Relaxed surfaces of Sr3Fe3TaSi2O14 (P321)

Miller indices refer to the conventional cell with roughly a = 8.3 Å, c = 5.1 Å. A slab's termination, or an adsorbate's site, needn't be the most stable one. Unless it was free, the lattice is the bulk crystal's, which may come from another functional.

A (10-10) slab (6 Fe, 28 O, 4 Si, 6 Sr and 2 Ta atoms, net moment 10 μB), relaxed in r2SCAN:
46
Lattice="5.1283 0 0 -0.0032 8.3354 0 0 0 30.1941" pbc="T T F"
O 2.886 7.295 7.884
Sr 5.062 6.47 8.486
O 3.248 1.417 9.079
Si 2.584 8.244 9.13
O 1.043 8.283 9.554
O 3.905 4.392 9.754
Fe 2.809 2.872 10.055
O 3.455 7.544 10.421
O 1.102 5.591 10.552
O 1.061 2.79 10.707
Ta 5.106 4.278 11.309
Fe 2.535 6.353 11.509
Sr 0.01 0.642 11.581
O 3.685 2.718 11.828
O 3.837 5.375 12.408
O 1.643 7.389 12.838
O 1.04 4.248 13.006
Fe 2.53 3.183 13.254
O 1.687 1.517 13.717
Si 2.342 0.025 13.97
O 3.942 0.02 13.965
Sr 5.121 5.951 14.522
O 3.467 3.648 14.828
O 1.66 7.827 15.379
Sr 0.01 1.784 15.679
O 1.188 4.194 16.233
Si 2.787 4.189 16.233
O 3.446 5.682 16.476
Fe 2.607 7.344 16.944
O 4.09 0.083 17.191
O 3.481 3.223 17.37
O 1.261 1.245 17.806
O 1.446 6.903 18.37
Sr 5.122 4.817 18.618
Fe 2.586 2.194 18.704
Ta 0.019 0.122 18.895
O 4.065 6.957 19.483
O 4.006 1.416 19.664
O 1.671 3.393 19.787
Fe 2.322 7.056 20.145
O 1.223 0.233 20.446
O 4.087 4.122 20.645
Si 2.547 4.091 21.076
O 1.891 5.601 21.122
Sr 0.069 2.315 21.718
O 2.244 3.143 22.322

A (11-21) slab (12 Fe, 56 O, 8 Si, 12 Sr and 4 Ta atoms, net moment 20 μB), relaxed in r2SCAN with the first 36 atoms held:
92
Lattice="9.7791 0 0 0.8537 9.7511 0 0 0 28.2037" pbc="T T F"
Si 9.187 4.201 11.939
O 7.475 0.719 11.972
Sr 2.378 1.982 12.04
Sr 8.44 7.541 12.042
O 4.873 6.289 12.079
O 3.419 9.285 12.547
Fe 2.177 5.627 12.625
Fe 4.824 8.067 12.622
O 5.01 1.638 12.696
O 10.102 5.252 12.819
Sr 5.922 4.198 12.979
O 8.333 3.361 13.071
O 0.392 0.967 13.192
O 3.021 4.083 13.341
Fe 8.406 1.497 13.436
Ta 1.71 8.803 13.432
O 2.492 7.019 13.817
O 9.63 8.472 14.036
O 7.334 6.215 14.167
O 5.371 8.091 14.443
O 7.31 1.284 14.924
Si 3.161 3.654 14.927
O 2.745 2.06 14.953
O 4.786 3.654 15.205
Si 6.498 7.135 15.173
Sr 4.897 0.724 15.275
Sr 9.468 4.916 15.274
O 2.184 9.223 15.313
O 9.655 2.469 15.781
Fe 1.28 1.251 15.856
O 2.32 4.573 15.93
Fe 9.267 8.561 15.859
O 7.413 8.187 16.053
Sr 3.233 7.132 16.213
O 5.643 6.295 16.305
O 7.482 3.901 16.426
O 3.08 0.262 7.983
O 0.899 2.108 8.12
O 8.933 5.798 8.458
O 3.983 4.708 8.648
Si 9.434 7.276 8.739
O 1.221 7.402 8.742
Si 2.118 1.246 8.764
O 6.8 3.37 8.835
Sr 1.529 4.318 8.868
Sr 5.763 8.846 8.94
O 8.514 8.465 9.172
Fe 4.957 2.966 9.364
Fe 7.361 5.007 9.364
O 6.117 6.372 9.394
Sr 8.678 1.494 9.561
O 3.066 2.337 9.619
O 1.251 0.432 9.984
O 3.884 7.7 9.985
O 5.694 1.203 10.078
Ta 4.379 5.786 10.157
Fe 2.173 8.339 10.168
O 2.493 5.519 10.817
O 9.989 3.256 10.928
O 5.099 4.071 10.852
O 8.081 5.142 11.17
Si 5.843 0.758 11.642
O 1.056 8.099 11.694
O 6.288 8.897 11.688
O 10.165 7.023 16.499
Fe 5.696 4.442 16.598
Ta 7.922 1.87 16.665
O 8.669 0.167 17.103
O 6.116 1.78 17.359
O 4.532 9.057 17.512
O 1.686 1.179 17.754
O 4.479 4.347 18.04
O 9.826 5.054 18.121
Si 10.278 6.647 18.095
Sr 2.144 3.67 18.338
Fe 8.164 4.249 18.345
O 2.111 6.565 18.384
Si 2.83 0.233 18.525
O 8.584 2.478 18.515
Sr 6.83 7.997 18.558
O 6.899 5.384 18.989
O 9.417 7.606 19.015
O 3.745 1.37 19.26
Fe 5.633 1.627 19.303
Sr 9.137 0.168 19.47
O 2.831 9.036 19.622
O 6.69 0.257 19.74
Ta 5.096 4.889 19.72
O 5.047 6.939 19.826
Fe 3.224 7.163 19.81
O 5.699 3.262 20.375
O 3.329 5.213 20.391

A (11-20) slab (9 Fe, 42 O, 6 Si, 9 Sr and 3 Ta atoms, net moment 15 μB), relaxed in r2SCAN with the first 26 atoms held:
69
Lattice="5.1283 0 0 -0.0032 14.4271 0 0 0 27.6128" pbc="T T F"
Fe 2.568 7.21 11.577
Sr 5.126 4.117 11.868
Sr 5.125 10.32 11.869
O 1.683 2.224 12.175
O 3.435 12.21 12.169
O 1.185 6.268 12.388
O 3.959 8.162 12.365
Sr 5.127 0.008 13.078
O 3.947 5.633 13.479
O 1.163 8.814 13.492
Si 2.364 2.411 13.665
O 3.963 2.41 13.658
Ta 5.125 7.22 13.662
O 1.159 12.031 13.664
Si 2.757 12.026 13.66
O 1.687 3.794 14.249
O 3.434 10.641 14.244
O 1.687 1.213 14.574
O 3.439 13.223 14.565
Fe 2.561 5.421 14.701
Fe 2.554 9.021 14.71
O 1.175 6.586 15.128
O 3.937 7.849 15.122
Fe 2.568 0.002 15.745
Sr 5.125 3.111 16.037
Sr 5.123 11.336 16.035
O 4.509 0.703 7.944
O 3.662 5.106 8.017
O 1.634 9.264 8.002
Sr 0.014 3.113 8.096
Sr 0.144 11.126 8.179
O 1.576 13.128 8.789
Sr 0.032 7.134 8.918
O 1.356 1.579 9.379
O 1.288 4.866 9.409
Si 2.903 4.859 9.419
O 3.969 9.398 9.425
Si 2.354 9.459 9.435
Ta 0.169 14.395 9.406
O 4.176 12.698 9.592
O 3.514 3.419 10.026
O 1.786 10.848 10.145
O 1.654 8.3 10.389
Fe 2.528 12.696 10.389
O 3.523 5.987 10.465
Fe 2.673 1.76 10.617
O 4.167 0.706 10.861
O 1.425 13.865 11.162
O 3.548 5.089 16.3
O 1.532 9.325 16.325
O 3.83 0.902 16.793
O 1.407 13.385 16.771
Sr 5.107 6.971 17.163
O 1.21 4.813 17.523
O 1.087 1.505 17.744
Si 2.777 4.799 17.746
O 4.106 12.778 17.82
Si 1.996 9.454 17.889
O 3.54 8.99 18.134
O 3.442 3.379 18.185
Fe 2.804 1.708 18.349
O 1.604 10.965 18.268
Fe 2.335 12.629 18.321
Ta 0.007 14.391 18.295
O 3.396 5.9 18.799
O 1.197 8.38 18.852
Fe 2.824 7.549 19.276
O 1.293 13.672 19.442
O 3.923 0.713 19.468

A (20-21) slab (12 Fe, 56 O, 8 Si, 12 Sr and 4 Ta atoms, net moment 19.8 μB), relaxed in r2SCAN with the first 37 atoms held:
92
Lattice="8.3354 0 0 -4.1548 12.5407 0 0 0 27.0238" pbc="T T F"
Sr -1.794 6.607 11.533
Si 0 3.688 11.569
O 2.865 1.542 11.846
O 2.677 8.495 11.785
O 1.47 11.256 11.788
Ta 4.16 0.045 11.947
Sr 7.744 0.046 11.945
Fe 1.042 9.452 11.944
Fe 5.212 3.183 11.953
O -1.27 11.067 12.041
O 5.622 1.377 12.117
O 6.846 4.139 12.112
Si 4.168 8.941 12.327
Sr 2.374 6.025 12.36
O 0.907 3.552 12.938
O 3.994 4.203 12.922
O 4.75 7.59 13.071
O 4.172 10.252 13.243
Fe 2.077 2.134 13.424
O -0.005 6.574 13.6
O 0.587 9.232 13.777
O 3.976 0.096 13.922
O 0.895 0.726 13.906
Si 0.002 7.883 14.519
Sr -1.792 10.802 14.483
O 6.834 0.149 14.735
O 5.627 2.91 14.738
O 2.867 5.737 14.796
Fe 5.199 1.107 14.894
Sr -0.59 4.241 14.895
Ta 4.162 4.24 14.897
Fe 5.214 7.378 14.903
O 2.887 2.722 14.991
O 5.624 5.572 15.067
O -1.488 8.334 15.062
Si -0.011 0.596 15.277
Sr 2.376 10.22 15.309
O 0.518 0.744 7.94
O 5.618 4.489 8.197
O 0.52 3.803 8.285
Sr 6.889 2.411 8.616
O 4.847 10.478 8.589
O 2.946 4.38 8.683
O 1.476 6.899 8.791
O -1.456 7.648 8.791
Si -3.944 12.014 8.845
Fe 1.315 5.089 8.949
Sr 4.024 8.182 8.922
O 1.768 9.56 8.881
Ta 0.165 8.314 9.211
Si 4.492 4.637 9.296
O 2.801 12.206 9.328
Sr 2.243 1.871 9.412
O -0.548 10.179 9.396
Fe 1.205 11.243 9.508
O 4.211 0.137 9.977
O 4.655 3.237 10.193
O 4.427 5.971 10.238
Fe -2.163 10.552 10.324
O -3.053 12.239 10.258
O -0.041 2.342 10.719
O 0.629 4.987 10.752
O 5.153 9.047 11.02
O 0.098 8.091 11.079
O 0.975 7.788 15.856
O 4.197 8.658 15.903
O -3.607 11.776 16.036
O 0.011 1.892 16.212
Fe 2.001 6.273 16.468
O 1.057 4.638 16.622
O 0.124 10.815 16.591
O 4.935 0.931 16.801
O 4.166 4.132 16.891
Fe 5.316 5.533 17.339
Sr 2.286 2.544 17.37
O -1.411 4.567 17.55
Si 0.106 12.146 17.52
O 3.492 6.628 17.56
Ta 4.344 8.412 17.752
O 2.724 0.097 17.88
Sr -0.363 8.552 17.872
Fe -3.021 11.658 17.857
Si 0.168 4.825 18.041
O 5.856 7.22 18.082
O -2.702 9.829 18.119
Sr 6.938 1.993 18.195
O 0.527 6.353 18.371
O 2.827 9.263 18.504
O 3.923 12.393 18.829
O 0.509 3.507 18.892
Fe 2.573 11.084 18.923
O 0.918 11.909 18.915
